Relaxed structures from a DFT study of CH2C(CH)O adsorbed on Ru(0001)

They can include metastable forms and reference structures, such as a clean host or a free molecule. Learned potentials proposed many of the starting structures, and made any amorphous part.

A slab (C3H3ORu64), relaxed in rev-vdW-DF2 with the first 32 atoms held:
71
Lattice="10.8425 0 0 -5.4212 9.3898 0 0 0 22.5" pbc="T T F"
Ru 0 1.565 6
Ru 2.711 1.565 6
Ru 5.421 1.565 6
Ru 8.132 1.565 6
Ru -1.355 3.912 6
Ru 1.355 3.912 6
Ru 4.066 3.912 6
Ru 6.777 3.912 6
Ru -2.711 6.26 6
Ru 0 6.26 6
Ru 2.711 6.26 6
Ru 5.421 6.26 6
Ru -4.066 8.607 6
Ru -1.355 8.607 6
Ru 1.355 8.607 6
Ru 4.066 8.607 6
Ru 1.355 0.783 8.138
Ru 4.066 0.783 8.138
Ru 6.777 0.783 8.138
Ru 9.487 0.783 8.138
Ru 0 3.13 8.138
Ru 2.711 3.13 8.138
Ru 5.421 3.13 8.138
Ru 8.132 3.13 8.138
Ru -1.355 5.477 8.138
Ru 1.355 5.477 8.138
Ru 4.066 5.477 8.138
Ru 6.777 5.477 8.138
Ru -2.711 7.825 8.138
Ru 0 7.825 8.138
Ru 2.711 7.825 8.138
Ru 5.421 7.825 8.138
Ru 2.717 6.266 10.239
Ru 1.349 8.612 10.241
Ru 0.012 1.561 10.27
Ru 2.713 1.558 10.274
Ru 5.433 1.566 10.272
Ru 8.144 1.559 10.269
Ru -1.345 3.907 10.267
Ru 1.367 3.925 10.285
Ru 4.071 3.907 10.259
Ru 6.782 3.908 10.267
Ru -2.698 6.256 10.277
Ru 0.015 6.253 10.286
Ru 5.419 6.257 10.283
Ru -4.054 8.605 10.271
Ru -1.358 8.6 10.274
Ru 4.077 8.605 10.273
Ru 1.365 0.793 12.327
Ru 4.077 0.784 12.326
Ru 6.79 0.76 12.325
Ru 9.481 0.798 12.332
Ru 0.007 3.131 12.335
Ru 2.701 3.077 12.328
Ru 5.425 3.099 12.323
Ru 8.145 3.128 12.327
Ru -1.333 5.465 12.332
Ru 6.836 5.462 12.319
Ru -2.692 7.816 12.328
Ru -0.028 7.836 12.325
Ru 1.357 5.462 12.373
Ru 5.427 7.821 12.387
Ru 2.679 7.909 12.351
Ru 4.125 5.4 12.457
C 2.874 6.545 13.832
H 2.068 6.03 14.425
C 4.243 6.426 14.385
O 5.082 7.453 14.384
C 4.694 5.09 14.631
H 5.741 4.96 14.925
H 3.997 4.356 15.041

A slab (C3H3ORu64), relaxed in rev-vdW-DF2 with the first 32 atoms held:
71
Lattice="10.8425 0 0 -5.4212 9.3898 0 0 0 22.5" pbc="T T F"
Ru 0 1.565 6
Ru 2.711 1.565 6
Ru 5.421 1.565 6
Ru 8.132 1.565 6
Ru -1.355 3.912 6
Ru 1.355 3.912 6
Ru 4.066 3.912 6
Ru 6.777 3.912 6
Ru -2.711 6.26 6
Ru 0 6.26 6
Ru 2.711 6.26 6
Ru 5.421 6.26 6
Ru -4.066 8.607 6
Ru -1.355 8.607 6
Ru 1.355 8.607 6
Ru 4.066 8.607 6
Ru 1.355 0.783 8.138
Ru 4.066 0.783 8.138
Ru 6.777 0.783 8.138
Ru 9.487 0.783 8.138
Ru 0 3.13 8.138
Ru 2.711 3.13 8.138
Ru 5.421 3.13 8.138
Ru 8.132 3.13 8.138
Ru -1.355 5.477 8.138
Ru 1.355 5.477 8.138
Ru 4.066 5.477 8.138
Ru 6.777 5.477 8.138
Ru -2.711 7.825 8.138
Ru 0 7.825 8.138
Ru 2.711 7.825 8.138
Ru 5.421 7.825 8.138
Ru 4.087 3.919 10.229
Ru 0.013 1.562 10.271
Ru 2.714 1.569 10.264
Ru 5.422 1.561 10.276
Ru 8.135 1.559 10.277
Ru -1.351 3.903 10.284
Ru 1.366 3.911 10.268
Ru 6.786 3.909 10.275
Ru -2.701 6.25 10.275
Ru 0.004 6.26 10.271
Ru 2.718 6.253 10.265
Ru 5.421 6.262 10.277
Ru -4.07 8.604 10.254
Ru -1.354 8.615 10.276
Ru 1.355 8.602 10.264
Ru 4.079 8.607 10.267
Ru 6.793 0.773 12.326
Ru 9.441 0.771 12.329
Ru 5.428 3.146 12.32
Ru 8.119 3.124 12.332
Ru -1.353 5.466 12.326
Ru 1.355 5.515 12.33
Ru 4.044 5.452 12.325
Ru 6.772 5.468 12.331
Ru -2.715 7.77 12.313
Ru 0.006 7.81 12.328
Ru 2.705 7.826 12.328
Ru 5.411 7.812 12.332
Ru 4.074 0.775 12.373
Ru -0.008 3.131 12.352
Ru 2.687 3.201 12.37
Ru 1.307 0.729 12.495
C 1.758 2.338 13.943
O 3.637 0.838 14.363
C 2.327 1.062 14.404
H 0.936 2.756 14.566
C -4.019 9.386 14.645
H -3.599 8.407 14.902
H 0.431 0.218 15.094

A slab (C3H3ORu64), relaxed in rev-vdW-DF2 with the first 32 atoms held:
71
Lattice="10.8425 0 0 -5.4212 9.3898 0 0 0 22.5" pbc="T T F"
Ru 0 1.565 6
Ru 2.711 1.565 6
Ru 5.421 1.565 6
Ru 8.132 1.565 6
Ru -1.355 3.912 6
Ru 1.355 3.912 6
Ru 4.066 3.912 6
Ru 6.777 3.912 6
Ru -2.711 6.26 6
Ru 0 6.26 6
Ru 2.711 6.26 6
Ru 5.421 6.26 6
Ru -4.066 8.607 6
Ru -1.355 8.607 6
Ru 1.355 8.607 6
Ru 4.066 8.607 6
Ru 1.355 0.783 8.138
Ru 4.066 0.783 8.138
Ru 6.777 0.783 8.138
Ru 9.487 0.783 8.138
Ru 0 3.13 8.138
Ru 2.711 3.13 8.138
Ru 5.421 3.13 8.138
Ru 8.132 3.13 8.138
Ru -1.355 5.477 8.138
Ru 1.355 5.477 8.138
Ru 4.066 5.477 8.138
Ru 6.777 5.477 8.138
Ru -2.711 7.825 8.138
Ru 0 7.825 8.138
Ru 2.711 7.825 8.138
Ru 5.421 7.825 8.138
Ru 1.355 8.607 10.239
Ru 0.002 1.554 10.275
Ru 2.715 1.563 10.273
Ru 5.431 1.565 10.274
Ru 8.143 1.557 10.281
Ru -1.349 3.909 10.267
Ru 1.365 3.909 10.264
Ru 4.076 3.895 10.257
Ru 6.786 3.911 10.279
Ru -2.707 6.248 10.273
Ru 0.008 6.258 10.274
Ru 2.711 6.263 10.269
Ru 5.43 6.258 10.251
Ru -4.061 8.61 10.259
Ru -1.346 8.602 10.275
Ru 4.068 8.602 10.262
Ru 1.377 0.808 12.33
Ru 4.073 0.782 12.327
Ru 6.777 0.79 12.327
Ru 9.495 0.807 12.341
Ru 0.004 3.132 12.331
Ru 2.705 3.1 12.32
Ru 5.441 3.092 12.327
Ru 8.145 3.127 12.329
Ru -1.339 5.472 12.329
Ru 1.318 5.471 12.326
Ru -2.669 7.845 12.31
Ru 0.04 7.822 12.327
Ru 4.026 5.419 12.361
Ru 6.775 5.482 12.377
Ru 2.702 7.803 12.4
Ru 5.493 7.813 12.417
C 4.013 7.915 13.968
O 6.052 6.709 14.161
C 4.68 6.624 14.279
C 4.06 5.387 14.578
H 4.063 8.709 14.731
H 4.706 4.596 14.968
H 3.045 5.416 14.977

A slab (C3H3ORu64), relaxed in rev-vdW-DF2 with the first 32 atoms held:
71
Lattice="10.8425 0 0 -5.4212 9.3898 0 0 0 22.5" pbc="T T F"
Ru 0 1.565 6
Ru 2.711 1.565 6
Ru 5.421 1.565 6
Ru 8.132 1.565 6
Ru -1.355 3.912 6
Ru 1.355 3.912 6
Ru 4.066 3.912 6
Ru 6.777 3.912 6
Ru -2.711 6.26 6
Ru 0 6.26 6
Ru 2.711 6.26 6
Ru 5.421 6.26 6
Ru -4.066 8.607 6
Ru -1.355 8.607 6
Ru 1.355 8.607 6
Ru 4.066 8.607 6
Ru 1.355 0.783 8.138
Ru 4.066 0.783 8.138
Ru 6.777 0.783 8.138
Ru 9.487 0.783 8.138
Ru 0 3.13 8.138
Ru 2.711 3.13 8.138
Ru 5.421 3.13 8.138
Ru 8.132 3.13 8.138
Ru -1.355 5.477 8.138
Ru 1.355 5.477 8.138
Ru 4.066 5.477 8.138
Ru 6.777 5.477 8.138
Ru -2.711 7.825 8.138
Ru 0 7.825 8.138
Ru 2.711 7.825 8.138
Ru 5.421 7.825 8.138
Ru 0.002 6.258 10.237
Ru 5.43 6.261 10.241
Ru 0.003 1.565 10.272
Ru 2.72 1.555 10.281
Ru 5.429 1.558 10.276
Ru 8.137 1.558 10.262
Ru -1.343 3.917 10.266
Ru 1.369 3.914 10.279
Ru 4.077 3.918 10.274
Ru 6.779 3.912 10.264
Ru 2.716 6.241 10.261
Ru -2.701 6.257 10.274
Ru -4.051 8.607 10.272
Ru -1.347 8.606 10.276
Ru 1.36 8.603 10.275
Ru 4.084 8.605 10.257
Ru 1.349 0.776 12.331
Ru 4.079 0.767 12.33
Ru 6.763 0.819 12.327
Ru 9.509 0.803 12.319
Ru -0.008 3.117 12.329
Ru 2.711 3.098 12.323
Ru 5.434 3.131 12.333
Ru 8.128 3.127 12.324
Ru -1.383 5.453 12.321
Ru 6.74 5.471 12.326
Ru -2.724 7.817 12.328
Ru 5.463 7.833 12.318
Ru 4.086 5.455 12.414
Ru 0.022 7.804 12.376
Ru 2.74 7.908 12.366
Ru 1.308 5.41 12.454
C 2.789 5.511 13.994
O 0.747 6.689 14.139
C 2.12 6.806 14.272
C 2.714 8.044 14.592
H 2.793 4.759 14.799
H 3.731 8.031 14.988
H 2.063 8.842 14.96
